Relaxed structures from a DFT study of TiN adsorbed on N/Ti-terminated TiN(100)

They can include metastable forms and reference structures, such as a clean host or a free molecule. Learned potentials proposed many of the starting structures, and made any amorphous part.

A slab (49 N and 49 Ti atoms), relaxed in rev-vdW-DF2 with the first 48 atoms held:
98
Lattice="10.7848 0 0 -4.148 9.9552 0 0 0 22.5" pbc="T T F"
N 0.01 0 6
Ti 2.084 0.415 6
N 4.158 0.83 6
Ti 6.232 1.244 6
N 8.306 1.659 6
Ti -0.405 2.074 6
N 1.669 2.489 6
Ti 3.743 2.904 6
N 5.817 3.318 6
Ti 7.891 3.733 6
N -0.82 4.148 6
Ti 1.254 4.563 6
N 3.328 4.978 6
Ti 5.402 5.392 6
N 7.476 5.807 6
Ti -1.234 6.222 6
N 0.84 6.637 6
Ti 2.914 7.052 6
N 4.988 7.466 6
Ti 7.062 7.881 6
N -1.649 8.296 6
Ti 0.425 8.711 6
N 2.499 9.126 6
Ti 4.573 9.54 6
Ti 0.01 0 8.115
N 2.084 0.415 8.115
Ti 4.158 0.83 8.115
N 6.232 1.244 8.115
Ti 8.306 1.659 8.115
N -0.405 2.074 8.115
Ti 1.669 2.489 8.115
N 3.743 2.904 8.115
Ti 5.817 3.318 8.115
N 7.891 3.733 8.115
Ti -0.82 4.148 8.115
N 1.254 4.563 8.115
Ti 3.328 4.978 8.115
N 5.402 5.392 8.115
Ti 7.476 5.807 8.115
N -1.234 6.222 8.115
Ti 0.84 6.637 8.115
N 2.914 7.052 8.115
Ti 4.988 7.466 8.115
N 7.062 7.881 8.115
Ti -1.649 8.296 8.115
N 0.425 8.711 8.115
Ti 2.499 9.126 8.115
N 4.573 9.54 8.115
Ti 2.049 0.422 10.225
N 4.154 0.827 10.243
Ti 6.245 1.251 10.219
Ti 3.737 2.904 10.222
N 5.818 3.319 10.238
Ti 7.901 3.713 10.224
Ti 1.254 4.553 10.224
N 3.33 4.979 10.238
Ti 5.402 5.386 10.211
N 7.474 5.811 10.241
Ti -1.232 6.217 10.216
N 0.84 6.636 10.236
Ti 2.91 7.049 10.212
N 4.987 7.467 10.24
Ti 7.058 7.919 10.216
N -1.651 8.299 10.241
Ti 0.417 8.708 10.211
N 2.502 9.126 10.241
Ti 4.602 9.563 10.221
N 0.011 -0.001 10.274
N 8.309 1.658 10.254
Ti -0.4 2.048 10.317
N 1.67 2.487 10.255
N -0.819 4.139 10.25
Ti 4.175 0.817 12.229
Ti 5.809 3.332 12.233
Ti 3.333 4.996 12.232
Ti 7.46 5.804 12.225
Ti 0.851 6.643 12.229
Ti 4.975 7.46 12.23
Ti -1.632 8.288 12.231
Ti 2.489 9.105 12.227
N 2.122 0.402 12.33
Ti 8.222 1.653 12.296
Ti 1.752 2.519 12.297
Ti -0.837 4.232 12.256
N 4.544 9.512 12.328
N 6.226 1.241 12.393
N -0.404 2.083 12.422
N 3.751 2.907 12.394
N 7.876 3.747 12.372
N 1.266 4.583 12.373
N 5.402 5.395 12.379
N -1.236 6.229 12.392
N 2.914 7.054 12.381
N 7.065 7.856 12.368
N 0.426 8.712 12.377
Ti 6.665 9.878 12.559
Ti -0.374 1.968 14.341
N -0.048 0.273 14.415

A slab (49 N and 49 Ti atoms), relaxed in rev-vdW-DF2 with the first 48 atoms held:
98
Lattice="10.7848 0 0 -4.148 9.9552 0 0 0 22.5" pbc="T T F"
N 0.01 0 6
Ti 2.084 0.415 6
N 4.158 0.83 6
Ti 6.232 1.244 6
N 8.306 1.659 6
Ti -0.405 2.074 6
N 1.669 2.489 6
Ti 3.743 2.904 6
N 5.817 3.318 6
Ti 7.891 3.733 6
N -0.82 4.148 6
Ti 1.254 4.563 6
N 3.328 4.978 6
Ti 5.402 5.392 6
N 7.476 5.807 6
Ti -1.234 6.222 6
N 0.84 6.637 6
Ti 2.914 7.052 6
N 4.988 7.466 6
Ti 7.062 7.881 6
N -1.649 8.296 6
Ti 0.425 8.711 6
N 2.499 9.126 6
Ti 4.573 9.54 6
Ti 0.01 0 8.115
N 2.084 0.415 8.115
Ti 4.158 0.83 8.115
N 6.232 1.244 8.115
Ti 8.306 1.659 8.115
N -0.405 2.074 8.115
Ti 1.669 2.489 8.115
N 3.743 2.904 8.115
Ti 5.817 3.318 8.115
N 7.891 3.733 8.115
Ti -0.82 4.148 8.115
N 1.254 4.563 8.115
Ti 3.328 4.978 8.115
N 5.402 5.392 8.115
Ti 7.476 5.807 8.115
N -1.234 6.222 8.115
Ti 0.84 6.637 8.115
N 2.914 7.052 8.115
Ti 4.988 7.466 8.115
N 7.062 7.881 8.115
Ti -1.649 8.296 8.115
N 0.425 8.711 8.115
Ti 2.499 9.126 8.115
N 4.573 9.54 8.115
Ti 2.085 0.406 10.199
N 4.177 0.817 10.229
Ti 6.255 1.242 10.217
N 1.68 2.482 10.21
Ti 3.752 2.906 10.199
N 5.821 3.319 10.232
Ti 7.903 3.738 10.203
Ti 5.384 5.394 10.213
N 7.462 5.817 10.237
Ti -1.234 6.209 10.203
Ti 2.909 7.038 10.223
N 4.983 7.469 10.241
Ti 7.053 7.898 10.213
N -1.648 8.292 10.232
Ti 0.436 8.69 10.217
N 2.507 9.12 10.241
Ti 4.584 9.55 10.223
N 0.015 0.014 10.257
N 8.318 1.667 10.256
Ti -0.4 2.107 10.289
N -0.834 4.157 10.252
Ti 1.226 4.546 10.289
N 3.317 4.967 10.257
N 0.837 6.623 10.256
Ti 4.214 0.793 12.219
Ti 1.832 2.381 12.177
Ti 5.815 3.311 12.22
Ti 7.411 5.851 12.223
Ti 4.975 7.475 12.235
Ti -1.643 8.301 12.22
Ti 2.518 9.113 12.233
Ti 8.288 1.647 12.26
N 7.823 3.741 12.33
Ti 3.359 4.984 12.259
N -1.267 6.282 12.33
Ti 0.844 6.658 12.26
Ti -4.132 9.925 12.259
N 2.121 0.389 12.37
N 6.255 1.237 12.383
N 3.781 2.88 12.37
Ti -1.019 4.281 12.388
N 5.384 5.394 12.384
N 2.908 7.036 12.397
N 7.053 7.898 12.384
N 0.44 8.693 12.383
N 4.585 9.552 12.397
N -0.326 2.127 12.553
N 1.236 4.469 12.553
Ti 0.428 3.316 14.169
N -0.957 4.239 14.425
